Relaxed structures from a DFT study of an adatom of H on free-standing monolayer 2H-WSe2

They can include metastable forms and reference structures, such as a clean host or a free molecule. Learned potentials proposed many of the starting structures, and made any amorphous part.

A slab (HSe72W36, charge +2, net moment 1 μB), relaxed in r2SCAN+rVV10:
109
Lattice="19.7951 0 0 -9.8975 17.143 0 0 0 19" pbc="T T F"
Se 0.001 1.908 7.812
Se 3.298 1.902 7.779
Se 6.596 1.908 7.759
Se 9.899 1.91 7.756
Se 13.2 1.907 7.76
Se 16.497 1.904 7.78
Se -1.65 4.759 7.769
Se 1.65 4.76 7.77
Se 4.952 4.763 7.762
Se 8.251 4.761 7.756
Se 11.545 4.763 7.756
Se 14.846 4.763 7.763
Se -3.303 7.618 7.757
Se 0.001 7.619 7.762
Se 3.303 7.617 7.756
Se 6.598 7.618 7.754
Se 9.899 7.622 7.754
Se 13.198 7.617 7.755
Se -4.948 10.478 7.755
Se -1.647 10.475 7.756
Se 1.648 10.476 7.756
Se 4.95 10.478 7.754
Se 8.253 10.475 7.759
Se 11.543 10.476 7.759
Se -6.597 13.332 7.768
Se -3.301 13.334 7.757
Se 0.001 13.337 7.755
Se 3.302 13.333 7.758
Se 6.598 13.334 7.767
Se 9.899 13.34 7.772
Se -8.252 16.194 7.808
Se -4.946 16.195 7.767
Se -1.647 16.191 7.757
Se 1.648 16.193 7.757
Se 4.949 16.196 7.767
Se 8.252 16.194 7.808
W 6.608 0.004 9.428
W 9.897 0.007 9.423
W 13.19 0.003 9.429
W 4.954 2.861 9.436
W 8.247 2.857 9.425
W 11.55 2.858 9.425
W 14.841 2.862 9.437
W -3.3 5.718 9.43
W -0.001 5.719 9.434
W 3.302 5.718 9.429
W 6.606 5.716 9.424
W 9.897 5.719 9.423
W 13.192 5.715 9.425
W -4.951 8.575 9.423
W -1.654 8.571 9.425
W 1.656 8.572 9.424
W 4.95 8.575 9.423
W 8.247 8.567 9.423
W 11.55 8.569 9.424
W -3.295 11.428 9.424
W 0 11.433 9.423
W 3.298 11.426 9.423
W 6.6 11.421 9.426
W 9.898 11.432 9.432
W 13.196 11.419 9.427
W -4.942 14.288 9.431
W -1.65 14.284 9.424
W 1.652 14.285 9.424
W 4.943 14.289 9.431
W 8.244 14.268 9.448
W 11.553 14.269 9.448
W -0.001 0.007 9.496
W 3.316 0.001 9.45
W 16.481 0.002 9.451
W 1.667 2.871 9.455
W 18.13 2.872 9.456
Se 3.321 1.911 11.118
Se 6.607 1.907 11.098
Se 9.899 1.909 11.092
Se 13.189 1.906 11.099
Se 16.475 1.913 11.118
Se -1.66 4.791 11.111
Se 1.66 4.791 11.109
Se 4.958 4.771 11.096
Se 8.253 4.763 11.092
Se 11.542 4.764 11.092
Se 14.839 4.772 11.097
Se -3.305 7.626 11.094
Se 0.001 7.63 11.093
Se 3.305 7.625 11.094
Se 6.598 7.62 11.092
Se 9.898 7.621 11.092
Se 13.197 7.619 11.092
Se -4.944 10.475 11.092
Se -1.647 10.476 11.091
Se 1.647 10.478 11.09
Se 4.947 10.475 11.092
Se 8.248 10.467 11.094
Se 11.547 10.469 11.094
Se -6.579 13.312 11.101
Se -3.293 13.329 11.094
Se 0.001 13.336 11.091
Se 3.295 13.328 11.093
Se 6.58 13.313 11.101
Se 9.899 13.317 11.115
Se -8.163 16.138 11.129
Se 8.16 16.135 11.131
Se -4.92 16.188 11.105
Se -1.642 16.189 11.092
Se 1.642 16.19 11.092
Se 4.922 16.188 11.106
H -0.02 0.151 11.246
Se 0.001 2.042 11.151

A slab (HSe72W36, charge +1), relaxed in r2SCAN+rVV10:
109
Lattice="19.7951 0 0 -9.8975 17.143 0 0 0 19" pbc="T T F"
Se 0.001 1.902 7.816
Se 3.297 1.903 7.782
Se 6.598 1.907 7.761
Se 9.898 1.906 7.754
Se 13.199 1.907 7.761
Se 16.5 1.903 7.782
Se -1.651 4.76 7.771
Se 1.652 4.76 7.771
Se 4.951 4.759 7.761
Se 8.249 4.762 7.753
Se 11.547 4.762 7.753
Se 14.846 4.759 7.761
Se -3.3 7.618 7.755
Se 0.001 7.616 7.758
Se 3.302 7.618 7.755
Se 6.601 7.618 7.754
Se 9.898 7.618 7.754
Se 13.196 7.618 7.754
Se -4.95 10.475 7.755
Se -1.649 10.475 7.753
Se 1.651 10.475 7.753
Se 4.951 10.475 7.756
Se 8.252 10.476 7.761
Se 11.545 10.476 7.761
Se -6.6 13.332 7.771
Se -3.3 13.334 7.758
Se 0.001 13.334 7.753
Se 3.302 13.334 7.759
Se 6.602 13.332 7.771
Se 9.898 13.337 7.782
Se -8.249 16.191 7.816
Se -4.949 16.193 7.771
Se -1.649 16.192 7.755
Se 1.65 16.192 7.755
Se 4.95 16.192 7.771
Se 8.25 16.191 7.816
W 6.607 0.003 9.427
W 9.898 0.002 9.42
W 13.19 0.002 9.428
W 4.954 2.859 9.435
W 8.251 2.859 9.422
W 11.546 2.859 9.422
W 14.843 2.859 9.435
W 0.001 5.719 9.433
W 3.306 5.719 9.428
W 6.602 5.715 9.422
W 9.898 5.714 9.42
W 13.194 5.715 9.422
W 16.491 5.719 9.428
W -1.65 8.572 9.421
W 1.652 8.572 9.421
W 4.952 8.57 9.42
W 8.25 8.568 9.422
W 11.547 8.568 9.422
W 14.845 8.57 9.42
W -3.298 11.427 9.421
W 0.001 11.428 9.418
W 3.3 11.427 9.421
W 6.598 11.42 9.428
W 9.898 11.423 9.436
W 13.199 11.42 9.428
W -4.943 14.283 9.433
W -1.647 14.286 9.421
W 1.649 14.286 9.421
W 4.945 14.283 9.433
W 0.001 -0.001 9.502
W 3.319 0.004 9.455
W 16.478 0.004 9.455
W 1.664 2.871 9.454
W 18.133 2.871 9.454
W 8.243 14.267 9.455
W 11.554 14.267 9.455
Se 3.32 1.916 11.118
Se 6.611 1.908 11.094
Se 9.898 1.906 11.087
Se 13.186 1.908 11.094
Se 16.477 1.916 11.118
Se 0.001 2.018 11.136
Se -1.66 4.791 11.105
Se 1.661 4.791 11.105
Se 4.958 4.77 11.094
Se 8.252 4.763 11.087
Se 11.545 4.763 11.087
Se 14.838 4.77 11.094
Se -3.301 7.626 11.089
Se 0.001 7.629 11.09
Se 3.303 7.626 11.089
Se 6.6 7.618 11.088
Se 9.898 7.615 11.087
Se 13.196 7.618 11.087
Se -4.943 10.469 11.089
Se -1.647 10.477 11.085
Se 1.649 10.477 11.086
Se 4.945 10.47 11.089
Se 8.246 10.464 11.094
Se 11.551 10.464 11.094
Se -6.577 13.308 11.105
Se -3.289 13.328 11.09
Se 0.001 13.331 11.085
Se 3.291 13.328 11.09
Se 6.579 13.308 11.105
Se 9.898 13.31 11.118
Se -8.147 16.132 11.138
Se 8.148 16.132 11.138
Se -4.916 16.185 11.105
Se -1.641 16.189 11.089
Se 1.642 16.189 11.089
Se 4.918 16.185 11.105
H 9.899 17.129 11.247

A slab (HSe72W36, charge +1), relaxed in r2SCAN+rVV10:
109
Lattice="19.7951 0 0 -9.8975 17.143 0 0 0 19" pbc="T T F"
Se 0.002 1.902 7.177
Se 3.305 1.908 7.171
Se 6.603 1.905 7.169
Se 9.899 1.905 7.169
Se 13.195 1.906 7.167
Se 16.493 1.909 7.169
Se -1.65 4.762 7.168
Se 1.65 4.761 7.168
Se 4.951 4.76 7.169
Se 8.25 4.759 7.168
Se 11.547 4.76 7.169
Se 14.846 4.762 7.17
Se -3.3 7.62 7.17
Se -0.001 7.619 7.169
Se 3.299 7.618 7.167
Se 6.598 7.612 7.169
Se 9.898 7.615 7.177
Se 13.198 7.615 7.173
Se -4.952 10.479 7.182
Se -1.651 10.478 7.17
Se 1.648 10.477 7.167
Se 4.95 10.476 7.176
Se 8.242 10.46 7.167
Se 11.554 10.464 7.172
Se -6.583 13.336 7.173
Se -3.294 13.336 7.173
Se -0.001 13.335 7.17
Se 3.293 13.335 7.168
Se 6.584 13.333 7.165
Se -8.236 16.202 7.17
Se -4.944 16.193 7.18
Se -1.647 16.193 7.169
Se 1.649 16.193 7.167
Se 4.946 16.193 7.175
Se 8.241 16.203 7.167
Se 9.899 13.332 7.252
W 3.302 0.011 8.844
W 6.607 0.004 8.839
W 9.899 0 8.835
W 13.192 0.004 8.836
W 16.495 0.01 8.84
W 1.656 2.859 8.837
W 4.955 2.857 8.836
W 8.25 2.857 8.835
W 11.549 2.857 8.835
W 14.843 2.857 8.835
W 18.141 2.859 8.836
W -3.298 5.715 8.835
W 0 5.713 8.834
W 3.299 5.714 8.834
W 6.601 5.71 8.835
W 9.899 5.707 8.838
W 13.195 5.711 8.837
W -1.651 8.573 8.835
W 1.651 8.572 8.833
W 4.949 8.564 8.835
W 8.239 8.564 8.842
W 11.554 8.565 8.845
W 14.846 8.567 8.84
W -3.295 11.433 8.84
W 0 11.429 8.835
W 3.294 11.432 8.835
W 6.604 11.431 8.841
W 13.19 11.434 8.848
W -4.938 14.283 8.846
W -1.647 14.29 8.838
W 1.648 14.289 8.835
W 4.939 14.281 8.839
W 8.174 14.327 8.846
W 9.899 17.135 8.843
W 9.896 11.342 8.85
W -8.174 14.329 8.852
Se 9.895 13.333 10.353
Se 0.001 1.911 10.5
Se 3.307 1.917 10.506
Se 6.604 1.908 10.504
Se 9.9 1.905 10.501
Se 13.195 1.906 10.502
Se 16.491 1.915 10.504
Se -1.649 4.763 10.501
Se 1.65 4.764 10.501
Se 4.949 4.762 10.5
Se 8.249 4.758 10.503
Se 11.548 4.758 10.504
Se 14.847 4.762 10.501
Se -3.297 7.618 10.504
Se 0 7.619 10.498
Se 3.297 7.617 10.501
Se 6.591 7.607 10.505
Se 9.897 7.607 10.505
Se 13.202 7.609 10.507
Se 8.226 10.448 10.522
Se 11.565 10.45 10.524
Se -4.944 10.474 10.504
Se -1.647 10.475 10.503
Se 1.648 10.475 10.501
Se 4.943 10.473 10.498
Se -6.566 13.332 10.525
Se -3.285 13.335 10.509
Se 0.002 13.334 10.501
Se 3.288 13.333 10.504
Se 6.566 13.329 10.518
Se -8.233 16.222 10.523
Se -4.937 16.198 10.506
Se -1.644 16.193 10.505
Se 1.648 16.193 10.502
Se 4.94 16.195 10.501
Se 8.235 16.218 10.519
H 9.882 13.333 11.835

A slab (HSe72W36, net moment 1 μB), relaxed in r2SCAN+rVV10:
109
Lattice="19.7951 0 0 -9.8975 17.143 0 0 0 19" pbc="T T F"
Se 9.893 1.905 7.246
Se 13.193 1.907 7.241
Se 16.496 1.926 7.226
Se 11.544 4.766 7.246
Se 14.846 4.771 7.245
Se 1.642 16.187 7.245
Se 4.931 16.18 7.226
Se 0.004 1.886 7.284
Se 3.295 1.904 7.267
Se 6.594 1.905 7.256
Se -1.644 4.756 7.263
Se 1.649 4.756 7.269
Se 4.946 4.762 7.261
Se 8.245 4.764 7.253
Se -3.296 7.62 7.255
Se 0.003 7.617 7.262
Se 3.3 7.619 7.264
Se 6.597 7.621 7.261
Se 9.895 7.623 7.256
Se 13.197 7.623 7.252
Se -4.949 10.478 7.258
Se -1.648 10.475 7.258
Se 1.653 10.475 7.262
Se 4.954 10.48 7.269
Se 8.247 10.48 7.266
Se 11.547 10.479 7.26
Se -6.604 13.337 7.267
Se -3.301 13.333 7.258
Se 0.001 13.33 7.255
Se 3.307 13.332 7.263
Se 6.616 13.339 7.284
Se 9.89 13.342 7.287
Se -8.259 16.192 7.287
Se -4.952 16.189 7.26
Se -1.653 16.189 7.252
Se 8.256 16.186 7.3
W 3.308 0.002 8.932
W 6.6 -0.001 8.92
W 9.897 0 8.913
W 16.457 0.023 8.862
W 18.143 2.847 8.928
W 1.651 2.854 8.939
W 4.949 2.857 8.926
W 8.248 2.857 8.916
W 11.544 2.859 8.908
W 14.845 2.863 8.904
W 0 5.714 8.929
W 3.3 5.714 8.929
W 6.599 5.714 8.923
W 9.897 5.714 8.916
W 13.196 5.715 8.913
W 16.494 5.714 8.918
W -4.948 8.571 8.919
W -1.649 8.57 8.923
W 1.65 8.571 8.928
W 4.95 8.571 8.929
W 8.248 8.571 8.926
W 11.549 8.571 8.92
W -6.597 11.428 8.927
W -3.298 11.428 8.922
W 0.001 11.428 8.923
W 3.299 11.429 8.929
W 6.602 11.429 8.939
W 9.901 11.42 8.932
W -8.243 14.283 8.946
W -4.947 14.285 8.927
W -1.648 14.285 8.919
W 1.649 14.288 8.918
W 4.956 14.293 8.928
W 3.293 17.141 8.904
W 8.255 14.289 8.975
W 9.898 17.135 8.975
Se -0.003 1.919 10.612
Se 3.308 1.906 10.599
Se 6.604 1.905 10.585
Se 9.9 1.906 10.577
Se 13.195 1.906 10.566
Se 16.484 1.892 10.571
Se -1.657 4.759 10.587
Se 1.65 4.766 10.597
Se 4.952 4.762 10.591
Se 8.251 4.76 10.583
Se 11.548 4.759 10.577
Se 14.843 4.758 10.578
Se -3.3 7.616 10.585
Se -0.002 7.62 10.592
Se 3.299 7.619 10.593
Se 6.6 7.616 10.591
Se 9.901 7.615 10.585
Se 13.198 7.615 10.582
Se -4.945 10.472 10.587
Se -1.649 10.476 10.588
Se 1.648 10.478 10.593
Se 4.946 10.474 10.597
Se 8.251 10.468 10.599
Se 11.554 10.467 10.592
Se -6.587 13.327 10.6
Se -3.294 13.332 10.587
Se 0.002 13.336 10.585
Se 3.298 13.341 10.587
Se 6.584 13.329 10.612
Se 9.913 13.309 10.61
Se -8.219 16.189 10.61
Se -4.937 16.189 10.592
Se -1.645 16.192 10.582
Se 1.651 16.196 10.578
Se 4.954 16.207 10.57
Se 8.32 16.149 10.736
H 9.352 15.553 11.774

A slab (HSe72W36, net moment 1 μB), relaxed in r2SCAN+rVV10:
109
Lattice="19.7951 0 0 -9.8975 17.143 0 0 0 19" pbc="T T F"
Se 3.275 1.921 7.732
Se 6.589 1.907 7.701
Se 9.898 1.905 7.693
Se 13.207 1.907 7.7
Se 16.522 1.921 7.732
Se -1.642 4.749 7.725
Se 1.644 4.749 7.725
Se 4.944 4.752 7.7
Se 8.246 4.755 7.686
Se 11.551 4.755 7.686
Se 14.853 4.752 7.699
Se -3.295 7.614 7.682
Se 0.001 7.613 7.693
Se 3.297 7.614 7.682
Se 6.596 7.609 7.675
Se 9.898 7.609 7.672
Se 13.201 7.609 7.675
Se -4.942 10.471 7.669
Se -1.647 10.476 7.676
Se 1.649 10.476 7.676
Se 4.944 10.471 7.669
Se 8.246 10.466 7.662
Se 11.551 10.466 7.662
Se -6.584 13.323 7.665
Se -3.295 13.338 7.676
Se 0.001 13.338 7.68
Se 3.297 13.338 7.676
Se 6.586 13.323 7.665
Se 9.898 13.326 7.663
Se -8.212 16.172 7.659
Se -4.951 16.203 7.699
Se -1.65 16.196 7.688
Se 1.651 16.196 7.688
Se 4.952 16.203 7.699
Se 8.214 16.172 7.66
Se 0.001 1.896 7.805
W 9.898 5.711 9.346
W -4.949 8.572 9.339
W -1.65 8.578 9.348
W 1.652 8.578 9.348
W 4.951 8.572 9.34
W 8.249 8.567 9.334
W 11.548 8.567 9.334
W -3.297 11.43 9.338
W 0.001 11.431 9.342
W 3.299 11.43 9.338
W 6.597 11.42 9.33
W 9.898 11.418 9.325
W 13.2 11.42 9.33
W -8.234 14.269 9.327
W -4.946 14.279 9.343
W -1.649 14.287 9.347
W 1.65 14.287 9.347
W 4.948 14.279 9.343
W 8.236 14.269 9.327
W 9.899 17.036 9.311
W 3.293 0.002 9.371
W 6.603 0 9.361
W 9.898 -0.001 9.356
W 13.194 0 9.361
W 16.504 0.002 9.371
W -1.657 2.885 9.436
W 1.659 2.885 9.436
W 4.948 2.856 9.377
W 8.248 2.857 9.358
W 11.549 2.857 9.358
W 14.849 2.857 9.377
W -3.304 5.726 9.363
W 0.001 5.728 9.382
W 3.305 5.726 9.363
W 6.601 5.713 9.352
W 13.196 5.714 9.351
H 0.001 0.709 11.022
Se 6.607 1.902 11.03
Se 9.898 1.904 11.021
Se 13.19 1.902 11.03
Se 4.958 4.772 11.029
Se 8.252 4.765 11.017
Se 11.545 4.766 11.017
Se 14.838 4.772 11.029
Se -3.305 7.639 11.016
Se 0.001 7.648 11.024
Se 3.307 7.639 11.016
Se 6.603 7.625 11.006
Se 9.899 7.622 11.002
Se 13.194 7.625 11.006
Se -4.95 10.477 11.001
Se -1.65 10.485 11.008
Se 1.652 10.485 11.008
Se 4.951 10.477 11.001
Se 8.251 10.472 10.995
Se 11.546 10.472 10.994
Se -6.596 13.317 11
Se -3.298 13.329 11.008
Se 0.001 13.332 11.01
Se 3.3 13.33 11.008
Se 6.597 13.317 11.001
Se 9.899 13.318 10.986
Se -8.232 16.147 11.013
Se 8.234 16.147 11.013
Se -4.944 16.178 11.019
Se -1.646 16.185 11.021
Se 1.648 16.185 11.021
Se 4.945 16.178 11.019
Se 3.315 1.896 11.06
Se 16.481 1.896 11.059
Se -1.67 4.826 11.06
Se 1.672 4.825 11.06
Se 0.001 2.277 11.341

A slab (HSe72W36, net moment 1 μB), relaxed in r2SCAN+rVV10:
109
Lattice="19.7951 0 0 -9.8975 17.143 0 0 0 19" pbc="T T F"
Se 0.002 1.894 7.844
Se 3.302 1.904 7.777
Se 6.6 1.906 7.763
Se 9.899 1.906 7.754
Se 13.198 1.906 7.763
Se 16.495 1.905 7.777
Se -1.649 4.76 7.773
Se 1.65 4.761 7.772
Se 4.951 4.76 7.763
Se 8.25 4.761 7.754
Se 11.547 4.762 7.755
Se 14.846 4.76 7.764
Se -3.299 7.619 7.755
Se 0.001 7.621 7.755
Se 3.3 7.619 7.754
Se 6.601 7.617 7.753
Se 9.899 7.617 7.754
Se 13.196 7.617 7.753
Se -4.947 10.475 7.755
Se -1.648 10.476 7.752
Se 1.65 10.476 7.751
Se 4.949 10.475 7.754
Se 8.25 10.475 7.762
Se 11.547 10.474 7.762
Se -6.598 13.334 7.773
Se -3.295 13.331 7.755
Se 0.001 13.333 7.752
Se 3.297 13.332 7.754
Se 6.598 13.333 7.77
Se 9.899 13.33 7.775
Se -8.257 16.196 7.843
Se -4.949 16.19 7.773
Se -1.648 16.19 7.755
Se 1.65 16.191 7.755
Se 4.951 16.191 7.773
Se 8.259 16.195 7.843
W 6.609 -0.001 9.426
W 9.899 0.002 9.419
W 13.188 -0.001 9.426
W 4.952 2.857 9.433
W 8.254 2.859 9.421
W 11.543 2.859 9.422
W 14.845 2.857 9.434
W -3.303 5.723 9.426
W 0.001 5.73 9.431
W 3.304 5.723 9.425
W 6.604 5.717 9.421
W 9.898 5.714 9.419
W 13.193 5.717 9.421
W -1.648 8.574 9.419
W 1.65 8.574 9.418
W 4.951 8.57 9.417
W 8.249 8.565 9.42
W 11.548 8.565 9.421
W 14.845 8.57 9.418
W -6.592 11.42 9.425
W -3.295 11.427 9.419
W 0.001 11.428 9.417
W 3.296 11.427 9.418
W 6.593 11.421 9.424
W 9.899 11.425 9.432
W -4.933 14.277 9.431
W -1.646 14.282 9.419
W 1.648 14.283 9.419
W 4.936 14.277 9.43
W 3.336 0.019 9.458
W 16.461 0.019 9.457
W 1.687 2.88 9.457
W 18.111 2.879 9.459
W 8.246 14.242 9.456
W 11.549 14.244 9.457
W 0 0 9.554
Se 3.326 1.918 11.123
Se 6.612 1.906 11.09
Se 9.898 1.904 11.086
Se 13.185 1.907 11.09
Se 16.472 1.919 11.124
Se 0.001 2.046 11.137
Se -1.659 4.798 11.103
Se 1.661 4.799 11.103
Se 4.958 4.771 11.089
Se 8.251 4.763 11.085
Se 11.545 4.763 11.086
Se 14.839 4.771 11.09
Se -3.3 7.628 11.086
Se 0.001 7.635 11.089
Se 3.302 7.628 11.085
Se 6.599 7.619 11.085
Se 9.898 7.616 11.085
Se 13.197 7.619 11.086
Se -4.941 10.47 11.085
Se -1.647 10.477 11.083
Se 1.649 10.477 11.083
Se 4.943 10.47 11.084
Se 8.244 10.464 11.088
Se 11.552 10.463 11.089
Se -6.571 13.306 11.102
Se -3.284 13.324 11.09
Se 0.001 13.33 11.083
Se 3.286 13.325 11.089
Se 6.572 13.305 11.101
Se 9.897 13.303 11.122
Se -8.126 16.119 11.137
Se 8.127 16.118 11.136
Se -4.911 16.18 11.102
Se -1.64 16.187 11.085
Se 1.642 16.187 11.086
Se 4.913 16.18 11.102
H 0.001 0.001 11.249

A slab (HSe72W36, charge +1), relaxed in HSE06:
109
Lattice="19.7233 0 0 -9.8616 17.0809 0 0 0 19" pbc="T T F"
Se 8.219 4.743 7.747
Se 11.506 4.743 7.749
Se 3.288 7.59 7.748
Se 6.576 7.59 7.747
Se 9.863 7.59 7.748
Se 13.148 7.59 7.75
Se -1.645 10.438 7.748
Se 1.644 10.438 7.747
Se 4.933 10.438 7.75
Se 0.001 13.287 7.749
Se -0.001 1.893 7.82
Se 3.283 1.894 7.781
Se 6.573 1.899 7.757
Se 9.863 1.898 7.75
Se 13.153 1.899 7.761
Se 16.441 1.894 7.786
Se -1.645 4.741 7.77
Se 1.644 4.742 7.767
Se 4.932 4.74 7.755
Se 14.792 4.74 7.76
Se -3.289 7.589 7.751
Se -0.001 7.588 7.753
Se -4.933 10.438 7.752
Se 8.221 10.439 7.757
Se 11.503 10.439 7.758
Se -6.577 13.285 7.771
Se -3.29 13.287 7.755
Se 3.291 13.288 7.756
Se 6.577 13.286 7.771
Se 9.862 13.289 7.783
Se -8.221 16.133 7.818
Se -4.933 16.134 7.77
Se -1.643 16.133 7.752
Se 1.646 16.134 7.754
Se 4.934 16.134 7.774
Se 8.221 16.133 7.822
W 6.582 0.002 9.421
W 9.862 0.001 9.414
W 13.142 0.002 9.424
W 4.936 2.848 9.428
W 8.221 2.848 9.413
W 11.504 2.848 9.415
W 14.789 2.848 9.433
W 0 5.699 9.426
W 3.293 5.699 9.418
W 6.578 5.694 9.411
W 9.862 5.693 9.41
W 13.146 5.694 9.414
W 16.431 5.699 9.422
W -4.932 8.539 9.412
W -1.645 8.541 9.412
W 1.645 8.541 9.41
W 4.932 8.539 9.409
W 8.219 8.537 9.412
W 11.505 8.537 9.413
W -3.287 11.386 9.413
W 0 11.387 9.409
W 3.287 11.385 9.412
W 6.573 11.379 9.42
W 9.862 11.381 9.43
W 13.15 11.379 9.422
W -4.926 14.231 9.428
W -1.642 14.234 9.413
W 1.642 14.234 9.414
W 4.926 14.23 9.429
W 3.305 0.003 9.452
W 16.419 0.002 9.456
W 1.657 2.862 9.45
W 18.068 2.861 9.454
W 8.212 14.214 9.454
W 11.512 14.216 9.453
W -9.86 17.079 9.505
Se 3.31 1.911 11.109
Se 6.587 1.901 11.082
Se 9.861 1.899 11.076
Se 13.136 1.901 11.086
Se 16.416 1.91 11.114
Se 0.004 2.015 11.131
Se 8.221 4.747 11.073
Se 11.502 4.747 11.076
Se -1.654 4.778 11.097
Se 1.656 4.777 11.094
Se 4.94 4.754 11.08
Se 14.784 4.754 11.085
Se -3.289 7.6 11.077
Se 0.001 7.604 11.077
Se 3.29 7.599 11.074
Se 6.575 7.59 11.072
Se 9.861 7.587 11.074
Se 13.148 7.591 11.075
Se -4.925 10.431 11.078
Se -1.641 10.439 11.073
Se 1.642 10.438 11.072
Se 4.925 10.43 11.076
Se 8.214 10.424 11.082
Se 11.509 10.424 11.083
Se -6.552 13.259 11.097
Se -3.276 13.279 11.08
Se 0 13.282 11.074
Se 3.277 13.277 11.08
Se 6.552 13.257 11.098
Se 9.862 13.258 11.111
Se -8.117 16.073 11.132
Se -4.897 16.126 11.097
Se -1.635 16.13 11.078
Se 1.635 16.129 11.08
Se 4.898 16.124 11.1
Se 8.118 16.069 11.135
H 19.709 -0.001 11.253

A slab (HSe72W36, charge +1), relaxed in HSE06:
109
Lattice="19.7233 0 0 -9.8616 17.0809 0 0 0 19" pbc="T T F"
Se 0 1.895 7.183
Se 3.291 1.902 7.174
Se 6.576 1.898 7.171
Se 9.861 1.898 7.171
Se 13.146 1.898 7.171
Se 16.432 1.902 7.174
Se -1.644 4.744 7.171
Se 1.644 4.744 7.171
Se 4.931 4.744 7.172
Se 8.218 4.742 7.171
Se 11.504 4.743 7.171
Se 14.792 4.744 7.172
Se -3.288 7.591 7.171
Se 0 7.591 7.172
Se 3.287 7.591 7.171
Se 6.573 7.586 7.174
Se 9.861 7.588 7.182
Se 13.15 7.586 7.174
Se -4.934 10.439 7.183
Se -1.644 10.438 7.171
Se 1.643 10.438 7.171
Se 4.933 10.439 7.183
Se 8.212 10.424 7.175
Se 11.511 10.424 7.176
Se -6.56 13.287 7.176
Se -3.282 13.286 7.174
Se 0 13.285 7.172
Se 3.281 13.286 7.174
Se 6.559 13.287 7.175
Se -8.209 16.144 7.176
Se -4.928 16.133 7.182
Se -1.643 16.133 7.171
Se 1.642 16.133 7.171
Se 4.928 16.134 7.182
Se 8.208 16.144 7.176
Se 9.861 13.285 7.259
W 3.289 0.012 8.844
W 6.58 0.003 8.837
W 9.861 0 8.834
W 13.143 0.003 8.837
W 16.434 0.011 8.844
W 1.648 2.849 8.837
W 4.934 2.847 8.835
W 8.218 2.846 8.834
W 11.505 2.846 8.834
W 14.788 2.848 8.835
W 18.074 2.85 8.838
W -3.287 5.694 8.834
W 0 5.692 8.834
W 3.287 5.694 8.834
W 6.575 5.689 8.835
W 9.861 5.686 8.837
W 13.147 5.69 8.835
W -1.645 8.541 8.833
W 1.644 8.541 8.834
W 4.931 8.534 8.837
W 8.208 8.533 8.844
W 11.514 8.533 8.843
W 14.792 8.534 8.837
W -3.283 11.39 8.837
W 0 11.387 8.834
W 3.282 11.39 8.837
W 6.58 11.39 8.846
W 13.143 11.39 8.846
W -4.92 14.229 8.844
W -1.641 14.237 8.835
W 1.64 14.237 8.835
W 4.919 14.23 8.843
W 9.861 17.074 8.846
W 9.861 11.304 8.854
W -8.146 14.276 8.854
W 8.145 14.275 8.853
Se 9.861 13.285 10.353
Se 0 1.906 10.498
Se 3.294 1.911 10.503
Se 6.578 1.9 10.499
Se 9.861 1.898 10.496
Se 13.145 1.9 10.499
Se 16.429 1.911 10.503
Se -1.644 4.748 10.498
Se 1.643 4.748 10.498
Se 4.93 4.745 10.497
Se 8.217 4.74 10.499
Se 11.505 4.74 10.499
Se 14.792 4.745 10.497
Se -3.285 7.59 10.498
Se 0 7.591 10.495
Se 3.284 7.59 10.498
Se 6.566 7.578 10.503
Se 9.862 7.579 10.501
Se 13.156 7.579 10.502
Se -4.924 10.434 10.497
Se -1.641 10.436 10.498
Se 1.64 10.436 10.498
Se 4.924 10.434 10.497
Se 8.197 10.409 10.52
Se 11.526 10.409 10.52
Se -6.539 13.281 10.52
Se -3.273 13.284 10.503
Se 0 13.284 10.497
Se 3.272 13.284 10.503
Se 6.539 13.281 10.52
Se -4.92 16.138 10.5
Se -1.64 16.134 10.499
Se 1.639 16.134 10.499
Se 4.919 16.138 10.5
Se -8.204 16.165 10.52
Se 8.203 16.164 10.52
H 9.856 13.285 11.829
